Relaxed point defects in Bi12SnO20 (I23)

Each is one defect in a periodic cell, named by the atoms that it adds and removes. Nearby atoms may have rearranged, and its site needn't be the most stable one. Unless it was free, the lattice is the bulk crystal's, which may come from another functional.

V in place of one Bi atom (Bi23O40Sn2V, charge +2), loosely relaxed in r2SCAN:
66
Lattice="0 0 -10.2597 0 10.2597 0 10.2597 0 0" pbc="T T T"
O 6.426 2.637 -10.216
Sn 0.127 0.026 -10.065
O 3.776 7.69 -10.087
Bi 8.467 7.095 -10.026
O 1.265 8.975 -9.144
O 2.558 5.061 -8.964
O 7.707 5.264 -8.912
Bi 5.155 3.249 -8.511
Bi 5.064 6.869 -8.507
Bi 3.48 10.138 -8.504
O 9.757 0.899 -8.31
O 1.999 2.031 -8.342
Bi 7.049 10.088 -8.315
O 8.265 8.237 -8.138
O 5.032 1.285 -7.803
O 10.168 3.599 -7.761
O 5.274 8.874 -7.822
O 0.155 6.522 -7.682
V 0.557 2.078 -7.438
O 6.953 3.219 -7.082
Bi 1.897 5.347 -6.996
O 3.337 6.982 -6.984
Bi 8.241 4.984 -6.902
Bi 10.149 8.461 -6.916
O 2.744 9.996 -6.571
O 7.577 0.071 -6.328
O 3.91 3.945 -6.324
O 6.354 6.166 -6.306
O 1.085 2.01 -5.756
Bi 3.175 1.714 -5.15
Bi 6.842 1.942 -5.246
Sn 5.064 5.108 -5.227
Bi 3.404 8.345 -5.208
O 8.963 7.761 -5.14
O 1.406 7.705 -4.982
O 8.711 2.75 -4.858
Bi 7.016 8.52 -4.853
O 6.176 3.999 -4.038
O 3.997 6.238 -4.012
O 2.553 0.065 -3.84
O 7.728 10.195 -3.637
O 3.017 3.115 -3.354
Bi 1.793 5.009 -3.383
Bi 9.875 1.84 -3.297
Bi 8.451 5.348 -3.308
Bi 0.224 8.461 -3.328
O 7.163 7.172 -3.037
O 5.172 1.374 -2.658
O 0.075 3.805 -2.628
O 10.199 6.517 -2.575
O 5.013 8.927 -2.53
Bi 4.857 3.353 -2.035
O 8.221 2.029 -1.917
O 1.99 8.341 -1.945
Bi 3.302 10.171 -1.878
Bi 5.332 6.97 -1.841
Bi 6.894 0.25 -1.725
O 2.567 5.179 -1.44
O 7.724 5.071 -1.348
O 1.043 1.234 -1.02
O 8.89 9.372 -0.652
O 3.708 2.606 -0.238
Bi 8.341 3.435 -0.155
Bi 1.816 7.014 -0.165
Bi 1.811 3.445 -0.101
O 6.468 7.674 -0.037

V in place of one Bi atom (Bi23O40Sn2V), loosely relaxed in r2SCAN:
66
Lattice="0 0 -10.2597 0 10.2597 0 10.2597 0 0" pbc="T T T"
Sn 10.07 0.153 -10.174
O 6.477 2.541 -10.175
Bi 8.457 7.048 -10.106
O 3.721 7.706 -10.149
O 1.155 9.091 -9.258
O 2.518 5.039 -8.933
O 7.705 5.159 -8.942
Bi 3.257 0.031 -8.502
Bi 5.237 3.277 -8.458
Bi 4.966 6.915 -8.533
Bi 6.92 10.107 -8.369
O 1.942 1.971 -8.281
O 8.253 8.29 -8.276
O 5.188 8.899 -7.875
O 4.969 1.318 -7.808
O 0.11 6.484 -7.75
O 10.122 3.597 -7.644
O 9.913 0.852 -7.152
V 0.65 2.161 -7.09
O 6.994 3.169 -7.056
O 3.224 7.09 -7.093
Bi 8.312 4.947 -6.962
Bi 1.844 5.411 -6.974
Bi 10.118 8.484 -6.976
O 2.663 10.113 -6.52
O 7.385 0.007 -6.367
O 3.98 3.956 -6.311
O 6.321 6.182 -6.336
O 1.386 2.433 -5.472
Bi 6.952 1.893 -5.212
Sn 5.106 5.12 -5.193
O 8.888 7.759 -5.226
Bi 3.288 8.413 -5.229
O 1.339 7.7 -5.059
Bi 3.385 1.788 -5.032
O 8.816 2.732 -4.862
Bi 6.923 8.422 -4.938
O 6.222 4.017 -3.999
O 3.994 6.255 -4.027
O 2.591 0.111 -3.831
O 7.681 10.114 -3.727
Bi 8.408 5.227 -3.356
Bi 10.018 1.763 -3.306
O 3.183 3.16 -3.283
Bi 1.804 4.976 -3.335
Bi 0.065 8.431 -3.248
O 7.099 7.017 -3.148
O 5.253 1.375 -2.613
O 0.158 3.704 -2.577
O 10.17 6.43 -2.627
O 5.08 8.927 -2.562
O 8.266 1.951 -1.998
O 1.992 8.268 -2.039
Bi 4.963 3.328 -1.922
Bi 5.274 6.966 -1.898
Bi 6.888 0.13 -1.805
Bi 3.126 10.159 -1.81
O 7.72 4.943 -1.393
O 2.5 5.159 -1.37
O 1.152 0.986 -1.274
O 9.207 8.955 -1.147
O 3.727 2.607 -0.178
Bi 8.406 3.303 -0.194
Bi 1.722 7.128 -0.159
O 6.458 7.642 -0.108
Bi 1.82 3.427 -0.011

V in place of one Bi atom (Bi23O40Sn2V, charge -2), loosely relaxed in r2SCAN:
66
Lattice="0 0 -10.2597 0 10.2597 0 10.2597 0 0" pbc="T T T"
O 6.354 7.631 -10.249
Bi 8.357 6.997 -10.118
Sn 9.963 0.117 -10.029
O 3.612 7.733 -10.034
O 7.626 5.122 -8.98
O 2.437 5.203 -8.995
O 0.968 9.086 -8.974
Bi 5.249 3.194 -8.489
Bi 3.057 10.116 -8.548
O 1.934 1.862 -8.375
Bi 4.815 6.78 -8.422
Bi 6.752 9.961 -8.36
O 8.191 8.216 -8.252
O 4.874 1.225 -7.95
O 10.092 3.578 -7.734
O 10.237 6.452 -7.654
O 5.084 8.761 -7.742
V 0.654 2.146 -7.192
O 6.986 3.055 -7.171
O 9.879 0.861 -7.022
Bi 8.179 4.918 -6.967
Bi 1.721 5.333 -7.043
O 3.124 7.051 -6.98
Bi 9.987 8.473 -6.916
O 4.046 3.907 -6.546
O 2.606 10.062 -6.524
O 7.338 10.147 -6.386
O 6.188 6.018 -6.336
O 1.425 2.501 -5.662
Bi 3.545 1.766 -5.253
Bi 6.969 1.797 -5.192
Bi 3.235 8.372 -5.199
Sn 4.959 4.941 -5.111
O 8.735 7.677 -5.103
O 1.277 7.698 -4.961
Bi 6.802 8.449 -4.834
O 9.792 4.064 -4.375
O 6.435 4.063 -4.086
O 4.144 6.417 -4.078
O 2.588 0.372 -3.782
O 3.717 3.588 -3.81
Bi 9.922 2.054 -3.723
O 7.652 10.114 -3.733
Bi 8.279 5.526 -3.496
Bi 1.654 5.012 -3.415
Bi 0.105 8.502 -3.134
O 7.032 7.34 -2.862
O 5.442 1.514 -2.716
O 10.219 6.438 -2.579
O 5.027 9.096 -2.451
O 0.994 3.249 -2.392
O 8.39 2.052 -2.094
Bi 5.119 3.455 -2.032
O 2.023 8.369 -2.016
Bi 3.148 0.041 -1.797
Bi 6.956 0.271 -1.799
Bi 5.143 7.117 -1.821
O 7.818 4.966 -1.451
O 2.491 5.285 -1.438
O 9.267 8.922 -1.081
O 1.216 0.954 -0.872
O 3.677 2.539 -0.632
Bi 1.736 3.193 -0.306
Bi 8.432 3.322 -0.244
Bi 1.703 6.941 -0.2
O 6.521 2.497 -0.041

V in place of one Bi atom (Bi23O40Sn2V, charge -1, atomic moments summing to 0.9 μB), loosely relaxed in r2SCAN:
66
Lattice="0 0 -10.2597 0 10.2597 0 10.2597 0 0" pbc="T T T"
Sn 10.02 0.18 -10.181
O 6.482 2.563 -10.222
O 3.734 7.666 -10.162
Bi 8.481 7.082 -10.138
Bi 1.758 3.301 -10.028
O 1.075 9.132 -9.233
O 7.756 5.159 -9.003
O 2.549 5.015 -8.898
Bi 3.072 0.206 -8.459
Bi 4.933 6.893 -8.465
Bi 5.272 3.283 -8.446
Bi 6.833 10.064 -8.413
O 8.292 8.309 -8.291
O 1.885 2.051 -8.139
O 4.967 1.319 -7.826
O 5.173 8.863 -7.82
O 10.135 3.678 -7.693
O 0.109 6.436 -7.75
O 9.854 0.69 -7.301
O 7.05 3.157 -7.113
Bi 8.441 4.95 -7.05
O 3.185 7.048 -7.068
Bi 1.823 5.317 -6.955
Bi 10.154 8.486 -7.023
V 0.313 2.117 -6.823
O 2.634 10.11 -6.459
O 7.308 0.011 -6.413
O 4.017 3.948 -6.307
O 6.25 6.25 -6.331
Bi 7.103 1.884 -5.282
O 1.397 2.368 -5.3
O 9.126 2.501 -5.257
Sn 5.134 5.109 -5.174
O 8.893 7.784 -5.227
Bi 3.303 8.382 -5.233
Bi 3.383 1.767 -5.024
O 1.365 7.667 -5.001
Bi 6.917 8.415 -4.968
O 6.286 4.03 -3.994
O 4.019 6.237 -3.997
O 2.614 0.091 -3.783
O 7.68 10.128 -3.777
Bi 8.406 5.297 -3.386
Bi 10.167 1.776 -3.315
O 3.18 3.181 -3.27
Bi 1.834 5.006 -3.309
Bi 0.094 8.456 -3.265
O 7.109 7.059 -3.15
O 5.192 1.373 -2.569
O 0.122 3.748 -2.647
O 10.143 6.469 -2.611
O 5.079 8.929 -2.527
O 8.232 2.048 -2.171
O 1.993 8.25 -2.024
Bi 6.93 0.207 -1.853
Bi 4.897 3.326 -1.875
Bi 5.295 6.971 -1.85
Bi 3.171 10.123 -1.776
O 7.713 5.017 -1.428
O 1.155 1.009 -1.259
O 2.485 5.199 -1.341
O 9.19 8.985 -1.174
Bi 8.406 3.333 -0.289
Bi 1.753 7.052 -0.18
O 3.698 2.577 -0.115
O 6.48 7.683 -0.09

V in place of one Bi atom (Bi23O40Sn2V, charge +1, atomic moments summing to 0.8 μB), loosely relaxed in r2SCAN:
66
Lattice="0 0 -10.2597 0 10.2597 0 10.2597 0 0" pbc="T T T"
O 6.451 2.59 -10.171
Sn 10.187 0.113 -10.084
Bi 8.462 7.082 -10.073
O 3.733 7.706 -10.124
O 1.166 9.046 -9.203
O 2.528 5.067 -8.962
O 7.694 5.195 -8.922
Bi 5.183 3.271 -8.468
Bi 4.999 6.904 -8.528
Bi 3.333 10.226 -8.509
O 1.995 2.015 -8.319
Bi 6.956 10.129 -8.314
O 8.275 8.306 -8.24
O 5.218 8.901 -7.859
O 9.842 0.842 -7.838
O 4.984 1.3 -7.804
O 10.139 3.597 -7.72
O 0.121 6.516 -7.728
V 0.599 2.112 -7.281
O 6.953 3.186 -7.034
Bi 1.856 5.383 -7.001
O 3.259 7.052 -7.049
Bi 10.133 8.483 -6.96
Bi 8.262 4.952 -6.928
O 2.667 10.05 -6.551
O 7.456 0.032 -6.324
O 3.926 3.953 -6.306
O 6.34 6.16 -6.324
O 1.222 2.199 -5.608
Bi 6.881 1.899 -5.182
Sn 5.09 5.098 -5.207
O 8.922 7.756 -5.177
Bi 3.339 8.377 -5.227
Bi 3.269 1.75 -5.092
O 1.371 7.693 -5.005
Bi 6.964 8.449 -4.883
O 8.764 2.689 -4.834
O 6.215 4.013 -4.008
O 4.008 6.249 -4.025
O 2.572 0.087 -3.823
O 7.693 10.141 -3.677
Bi 1.812 4.991 -3.364
Bi 9.961 1.786 -3.27
O 3.111 3.138 -3.319
Bi 8.436 5.271 -3.328
Bi 0.152 8.432 -3.302
O 7.131 7.077 -3.081
O 5.227 1.351 -2.605
O 0.125 3.749 -2.603
O 10.182 6.467 -2.59
O 5.042 8.907 -2.544
Bi 4.923 3.318 -1.961
O 2.015 8.271 -2.021
O 8.26 1.958 -1.921
Bi 5.295 6.943 -1.873
Bi 3.25 10.122 -1.847
Bi 6.925 0.158 -1.744
O 7.722 4.98 -1.372
O 2.536 5.172 -1.407
O 1.143 1.123 -1.073
O 9.086 9.12 -0.985
O 3.733 2.608 -0.195
Bi 1.763 7.047 -0.178
Bi 1.815 3.397 -0.06
Bi 8.371 3.374 -0.145
O 6.456 7.65 -0.078

Co in place of one Bi atom (Bi23CoO40Sn2, atomic moments summing to 3.8 μB), loosely relaxed in r2SCAN:
66
Lattice="0 0 -10.2597 0 10.2597 0 10.2597 0 0" pbc="T T T"
O 6.429 2.65 -10.23
Bi 1.72 3.254 -10.226
Bi 8.516 7.218 -10.054
O 3.812 7.608 -10.113
Sn 0.156 0.264 -9.816
O 1.194 8.951 -9.161
O 7.8 5.29 -8.97
O 2.6 4.79 -8.867
O 1.574 1.545 -8.731
Bi 5.147 3.324 -8.47
Bi 3.329 10.236 -8.545
Bi 5.07 6.9 -8.365
Bi 7.097 10.057 -8.349
O 9.321 0.925 -8.222
O 8.267 8.226 -8.103
O 10.127 3.749 -7.826
O 4.76 1.428 -7.709
O 5.232 8.889 -7.742
O 0.138 6.467 -7.603
Co 0.094 2.04 -7.07
O 6.968 3.216 -7.145
Bi 8.47 4.926 -7.009
Bi 1.824 5.122 -6.97
O 3.237 6.911 -7.021
Bi 10.201 8.434 -6.902
O 2.659 9.982 -6.581
O 7.436 0.031 -6.316
O 4.022 3.949 -6.298
O 6.263 6.329 -6.276
O 1.373 2.309 -5.825
Bi 6.995 1.959 -5.314
O 9.021 2.478 -5.309
Bi 3.406 8.312 -5.315
Bi 3.294 1.708 -5.226
Sn 5.153 5.124 -5.186
O 8.984 7.81 -5.109
O 1.402 7.718 -4.982
Bi 7.008 8.514 -4.834
O 6.345 4.058 -4.034
O 4.023 6.215 -3.984
O 2.576 0.048 -3.861
O 7.811 10.168 -3.62
O 3.095 3.15 -3.397
Bi 1.89 5.018 -3.376
Bi 10.011 1.827 -3.257
Bi 8.474 5.412 -3.318
Bi 0.275 8.493 -3.308
O 7.189 7.186 -3.003
O 0.098 3.826 -2.712
O 5.163 1.365 -2.622
O 10.188 6.579 -2.513
O 5.05 8.928 -2.494
O 8.212 2.129 -2.082
Bi 4.826 3.332 -1.971
O 2.067 8.257 -1.978
Bi 3.337 10.158 -1.911
Bi 5.348 6.982 -1.759
Bi 6.979 0.308 -1.727
O 7.752 5.117 -1.362
O 2.609 5.172 -1.421
O 0.849 1.203 -1.181
O 8.881 9.549 -0.428
O 3.667 2.525 -0.259
Bi 8.34 3.48 -0.163
Bi 1.852 6.983 -0.206
O 6.506 7.744 -0.024

Co in place of one Bi atom (Bi23CoO40Sn2, charge +2, atomic moments summing to 1.9 μB), loosely relaxed in r2SCAN:
66
Lattice="0 0 -10.2597 0 10.2597 0 10.2597 0 0" pbc="T T T"
O 6.46 2.601 -10.183
Sn 0.168 0.2 -10.062
Bi 8.52 7.246 -10.021
O 3.701 7.764 -9.794
O 1.199 9.012 -9.192
O 2.592 4.92 -8.903
O 7.701 5.335 -8.907
O 1.599 1.572 -8.681
Bi 5.109 3.221 -8.589
O 9.419 1.113 -8.53
Bi 5.228 6.877 -8.491
Bi 3.47 10.027 -8.535
Bi 7.086 10.165 -8.278
O 8.353 8.315 -8.124
O 0.018 3.6 -7.882
O 4.962 1.284 -7.811
O 0.398 6.624 -7.726
O 5.325 8.859 -7.749
Co 0.368 2.008 -7.508
O 6.944 3.212 -7.09
Bi 1.873 5.188 -6.964
Bi 8.19 4.95 -6.903
Bi 0.008 8.511 -6.895
O 3.635 6.568 -6.626
O 2.715 9.806 -6.617
O 7.602 0.148 -6.292
O 3.836 3.806 -6.271
O 6.419 6.128 -6.299
O 1.143 2.042 -5.963
Sn 4.903 5.223 -5.335
Bi 3.19 1.741 -5.22
Bi 6.783 2.02 -5.216
O 9.028 7.83 -5.133
Bi 3.44 8.346 -5.098
O 1.441 7.699 -4.933
Bi 7.083 8.592 -4.865
O 8.622 2.871 -4.753
O 6.006 4.042 -4.136
O 2.564 0.02 -3.865
O 4.056 6.25 -3.847
O 7.771 10.224 -3.604
O 2.98 3.082 -3.404
Bi 9.884 1.852 -3.282
Bi 1.761 5.051 -3.329
Bi 8.438 5.347 -3.323
Bi 0.25 8.479 -3.273
O 7.176 7.206 -3.037
O 5.216 1.399 -2.67
O 0.054 3.831 -2.618
O 10.194 6.515 -2.563
O 5.016 8.938 -2.531
Bi 4.817 3.388 -2.142
Bi 5.374 6.973 -1.886
O 2.043 8.307 -1.893
Bi 3.295 10.203 -1.893
O 8.307 1.992 -1.833
Bi 6.926 0.264 -1.691
O 7.629 5.038 -1.408
O 2.545 5.131 -1.392
O 1.051 1.197 -1.25
O 8.985 9.398 -0.677
O 3.703 2.589 -0.217
Bi 1.79 3.406 -0.084
Bi 8.333 3.501 -0.129
Bi 1.799 7.056 -0.073
O 6.498 7.757 -0.006

Co in place of one Bi atom (Bi23CoO40Sn2, charge -2, atomic moments summing to 2 μB), loosely relaxed in r2SCAN:
66
Lattice="0 0 -10.2597 0 10.2597 0 10.2597 0 0" pbc="T T T"
O 6.445 2.605 -10.127
Bi 8.443 6.899 -10.137
O 3.787 7.641 -10.14
Bi 1.737 3.223 -9.981
O 8.845 1.043 -9.466
O 1.089 9.125 -9.072
O 2.518 5.021 -8.868
O 7.594 5.305 -8.903
Bi 6.954 10.099 -8.486
Bi 3.196 0.255 -8.393
Bi 5.221 3.327 -8.41
Bi 5.018 6.933 -8.379
O 8.373 8.376 -8.39
O 1.962 2.024 -8.198
O 9.898 3.662 -8.151
O 4.984 1.377 -7.689
O 0.115 6.499 -7.665
O 5.305 8.855 -7.654
O 6.994 3.211 -7.068
O 3.244 7.096 -7.066
Bi 8.517 4.873 -7.048
Bi 10.106 8.481 -6.999
Bi 1.853 5.272 -6.882
Co 0.504 2.77 -6.737
O 7.695 0.102 -6.538
O 2.659 10.149 -6.409
O 3.944 4.012 -6.224
O 6.242 6.289 -6.237
Bi 7.024 1.83 -5.333
O 8.902 7.722 -5.257
Bi 3.369 8.378 -5.268
O 1.361 2.427 -5.096
O 8.966 2.576 -5.095
Sn 5.149 5.109 -5.11
O 1.412 7.694 -5.017
Bi 6.945 8.392 -5.019
Bi 3.335 1.777 -4.931
O 6.27 3.981 -3.955
O 4.01 6.243 -3.962
O 7.682 10.13 -3.796
O 2.606 0.1 -3.695
Bi 10.114 1.811 -3.404
Bi 1.851 4.951 -3.305
Bi 8.406 5.26 -3.335
Bi 0.174 8.441 -3.29
O 7.062 7.06 -3.226
O 3.191 3.166 -3.141
O 0.103 3.748 -2.621
O 10.163 6.473 -2.631
O 5.215 1.331 -2.479
O 5.01 8.87 -2.529
O 8.238 1.988 -2.046
O 1.925 8.323 -1.896
Bi 7.023 0.16 -1.833
Bi 4.954 3.294 -1.791
Bi 5.307 6.922 -1.842
Bi 3.307 10.079 -1.743
O 7.732 5.071 -1.368
O 2.558 5.273 -1.367
O 9.187 9.061 -1.255
O 1.186 1.112 -1.04
O 3.742 2.58 -0.061
Bi 8.451 3.175 -0.149
Bi 1.835 6.927 -0.123
O 6.527 7.699 -0.144
Sn 10.235 10.197 -0.027

Co in place of one Bi atom (Bi23CoO40Sn2, charge -4), loosely relaxed in r2SCAN:
66
Lattice="0 0 -10.2597 0 10.2597 0 10.2597 0 0" pbc="T T T"
Bi 1.709 6.858 -10.121
O 6.441 7.811 -10.128
O 6.496 2.556 -10.047
Bi 8.407 7.042 -9.89
O 3.462 7.789 -9.387
O 9.381 1.291 -9.292
O 0.225 8.553 -9.19
O 1.64 0.638 -9.15
O 2.535 5.021 -8.947
O 7.725 5.238 -8.814
Co 0.71 2.066 -8.425
Bi 5.081 3.129 -8.428
Bi 3.471 9.967 -8.445
Bi 7.047 10.075 -8.28
Bi 5.16 6.818 -8.164
O 8.139 8.137 -7.923
O 10.157 3.658 -7.807
O 5.131 1.172 -7.721
O 2.249 2.542 -7.484
O 0.182 6.391 -7.466
O 5.411 8.8 -7.49
O 6.928 3.189 -7.069
Bi 1.768 4.673 -7.01
Bi 10.173 8.407 -7.015
Bi 8.478 4.751 -6.86
O 2.418 9.384 -6.711
O 3.774 6.625 -6.429
O 7.677 0.175 -6.332
O 6.49 6.191 -6.199
O 4.029 3.864 -6.111
Bi 6.785 1.988 -5.199
Sn 5.024 5.299 -5.191
Bi 2.858 2.052 -5.127
O 9.011 7.805 -4.966
Bi 3.441 8.459 -5.029
O 8.661 2.906 -4.912
Bi 7.046 8.505 -4.948
O 1.646 7.558 -4.421
O 6.145 4.132 -3.972
O 2.41 0.006 -3.769
O 4.166 6.35 -3.746
O 7.566 10.249 -3.71
Bi 10.079 2.02 -3.453
Bi 1.891 5.331 -3.294
O 3.188 3.371 -3.182
Bi 8.425 5.432 -3.227
Bi 0.132 8.623 -3.181
O 7.025 7.249 -3.038
O 0.047 3.97 -2.662
O 5.26 1.477 -2.606
O 10.158 6.648 -2.418
O 4.762 8.925 -2.316
O 8.238 2.1 -1.957
Bi 4.978 3.439 -1.973
Bi 3.187 0.18 -1.825
Bi 5.281 6.991 -1.76
Bi 7.021 0.305 -1.713
O 1.006 1.364 -1.45
O 2.809 5.864 -1.474
O 7.689 5.121 -1.296
O 1.582 8.87 -1.288
O 8.993 9.368 -1.243
O 3.731 2.553 -0.19
Bi 1.714 3.246 -0.134
Bi 8.439 3.307 -0.076
Sn 0.213 10.186 -0.145

Co in place of one Bi atom (Bi23CoO40Sn2, charge -3, atomic moments summing to 1 μB), loosely relaxed in r2SCAN:
66
Lattice="0 0 -10.2597 0 10.2597 0 10.2597 0 0" pbc="T T T"
O 3.702 7.696 -10.209
Bi 8.566 3.063 -10.086
Bi 1.811 3.224 -10.096
Bi 8.379 6.798 -10.036
O 6.593 2.451 -9.726
O 0.902 9.046 -9.212
O 9.069 0.997 -9.031
O 2.497 5.071 -8.959
O 7.524 5.152 -8.839
Bi 3.15 0.34 -8.454
Bi 4.962 7.045 -8.494
Bi 6.978 0.01 -8.266
Bi 5.182 3.414 -8.34
O 8.184 8.35 -8.275
O 1.937 2.198 -8.169
O 9.827 3.714 -8.162
O 5.123 9.003 -7.828
O 0.058 6.549 -7.746
O 4.834 1.471 -7.624
O 3.136 7.143 -7.16
Bi 10.062 8.553 -7.176
Bi 1.851 5.354 -6.982
Co 0.521 2.748 -6.886
Bi 8.452 4.917 -6.899
O 6.58 3.627 -6.537
O 2.626 10.156 -6.467
O 7.605 0.161 -6.287
O 3.818 4.107 -6.272
O 6.219 6.451 -6.244
O 9.378 3.088 -5.717
O 1.44 2.432 -5.316
Sn 5.272 5.017 -5.272
Bi 3.376 8.362 -5.321
O 8.93 7.784 -5.222
Bi 3.392 1.719 -5.12
O 1.421 7.689 -5.031
Bi 6.939 8.405 -4.974
Bi 6.87 1.82 -4.748
O 4.086 6.177 -4.093
Bi 9.83 1.948 -3.858
O 2.719 0.065 -3.796
O 6.177 4.063 -3.778
O 7.701 10.012 -3.608
Bi 1.944 4.847 -3.4
Bi 0.118 8.429 -3.424
Bi 8.488 5.24 -3.258
O 3.309 3.088 -3.153
O 7.107 7.041 -3.172
O 0.089 3.704 -2.76
O 10.234 6.465 -2.693
O 5.017 8.807 -2.605
O 5.691 1.473 -2.476
Bi 5.275 6.845 -1.982
O 1.928 8.368 -1.962
Bi 5.016 3.334 -1.817
Bi 3.29 10.038 -1.803
Bi 7.114 10.161 -1.621
O 8.783 1.353 -1.458
O 2.549 5.247 -1.444
O 7.858 4.98 -1.299
O 9.106 8.885 -1.16
O 1.441 1.007 -0.823
Sn 10.11 0.04 -0.171
Bi 1.747 6.981 -0.219
O 6.454 7.55 -0.161
O 3.796 2.559 -0.033

Co in place of one Bi atom (Bi23CoO40Sn2, charge -1, atomic moments summing to 2.9 μB), loosely relaxed in r2SCAN:
66
Lattice="0 0 -10.2597 0 10.2597 0 10.2597 0 0" pbc="T T T"
O 6.483 2.622 -10.146
O 3.842 7.579 -10.12
Sn 0.207 0.165 -9.958
Bi 8.544 7.192 -10.035
O 1.249 8.93 -9.157
O 2.528 4.847 -8.916
O 7.772 5.274 -8.927
O 1.657 1.526 -8.749
O 9.314 0.914 -8.491
Bi 5.168 3.327 -8.485
Bi 3.383 10.229 -8.54
Bi 5.106 6.931 -8.342
Bi 7.154 10.167 -8.338
O 8.3 8.298 -8.15
O 10.156 3.799 -7.767
O 4.847 1.412 -7.742
O 5.278 8.917 -7.724
O 0.137 6.531 -7.621
Co 0.274 1.977 -7.292
O 6.95 3.225 -7.08
Bi 8.464 4.89 -6.97
Bi 1.773 5.157 -7.007
O 3.264 6.935 -7.025
Bi 10.212 8.49 -6.906
O 2.651 10.001 -6.592
O 7.561 0.129 -6.318
O 3.954 3.952 -6.321
O 6.238 6.334 -6.241
O 1.149 2.218 -5.551
Bi 3.409 8.321 -5.302
Bi 3.133 1.711 -5.192
Bi 6.818 1.98 -5.249
Sn 5.061 5.146 -5.211
O 8.986 7.861 -5.132
O 1.392 7.757 -4.994
O 8.704 2.768 -4.922
Bi 7.008 8.539 -4.861
O 6.182 4.049 -4.012
O 3.957 6.248 -4
O 2.577 0.018 -3.837
O 7.748 10.216 -3.642
Bi 9.947 1.849 -3.411
Bi 1.852 5.003 -3.361
O 3.085 3.135 -3.33
Bi 8.458 5.356 -3.329
Bi 0.264 8.493 -3.27
O 7.186 7.178 -3.059
O 0.08 3.806 -2.691
O 5.209 1.366 -2.574
O 10.193 6.532 -2.572
O 5.059 8.909 -2.511
Bi 4.843 3.344 -1.984
O 2.054 8.247 -1.957
O 8.262 2.059 -1.943
Bi 3.323 10.131 -1.888
Bi 5.374 6.973 -1.781
Bi 7.012 0.282 -1.704
O 7.741 5.078 -1.372
O 2.597 5.161 -1.423
O 1.054 1.123 -1.214
O 9.046 9.376 -0.681
O 3.729 2.544 -0.205
Bi 1.878 6.944 -0.165
Bi 8.379 3.46 -0.144
O 6.539 7.731 -0.058
Bi 1.755 3.196 -0.007

Co in place of one Bi atom (Bi23CoO40Sn2, charge +1, atomic moments summing to 4.7 μB), loosely relaxed in r2SCAN:
66
Lattice="0 0 -10.2597 0 10.2597 0 10.2597 0 0" pbc="T T T"
O 6.419 2.646 -10.213
Bi 1.738 3.276 -10.241
Bi 8.506 7.236 -10.052
O 3.807 7.609 -10.142
Sn 0.148 0.285 -9.775
O 1.196 8.963 -9.164
O 7.761 5.319 -8.964
O 2.569 4.815 -8.874
O 1.561 1.554 -8.762
Bi 3.299 10.254 -8.561
Bi 5.114 3.327 -8.476
Bi 5.05 6.904 -8.455
Bi 7.048 10.017 -8.349
O 9.34 0.909 -8.126
O 8.247 8.209 -8.087
O 10.051 3.701 -7.77
O 5.21 8.87 -7.764
O 4.733 1.44 -7.692
O 0.118 6.458 -7.614
O 6.911 3.278 -7.092
Co 10.217 2.121 -6.976
Bi 8.329 5.037 -6.978
Bi 1.861 5.186 -6.954
O 3.246 6.923 -7.037
Bi 10.202 8.429 -6.914
O 2.651 10 -6.589
O 7.356 0.01 -6.314
O 3.999 3.984 -6.302
O 6.381 6.246 -6.293
O 1.386 2.362 -5.886
O 9.06 2.353 -5.412
Bi 3.29 1.704 -5.261
Bi 6.993 1.93 -5.315
Bi 3.426 8.332 -5.333
Sn 5.195 5.094 -5.195
O 8.999 7.793 -5.108
O 1.426 7.702 -5.01
Bi 7.028 8.506 -4.802
O 6.375 4.029 -4.032
O 4.098 6.23 -4.007
O 2.572 0.051 -3.884
O 7.82 10.187 -3.624
O 3.1 3.13 -3.392
Bi 1.913 4.998 -3.383
Bi 8.511 5.407 -3.286
Bi 0.31 8.473 -3.336
Bi 10.055 1.786 -3.142
O 7.246 7.203 -2.957
O 0.124 3.818 -2.717
O 5.181 1.36 -2.631
O 10.237 6.562 -2.515
O 5.073 8.925 -2.535
O 8.234 2.121 -2.037
Bi 4.837 3.329 -1.982
O 2.108 8.239 -2.019
Bi 3.365 10.14 -1.947
Bi 5.362 6.973 -1.8
Bi 6.977 0.301 -1.724
O 2.627 5.167 -1.425
O 7.774 5.113 -1.34
O 0.813 1.21 -1.179
O 8.854 9.59 -0.358
O 3.674 2.528 -0.257
Bi 1.844 6.976 -0.246
Bi 8.325 3.477 -0.132
O 6.489 7.754 -0.018
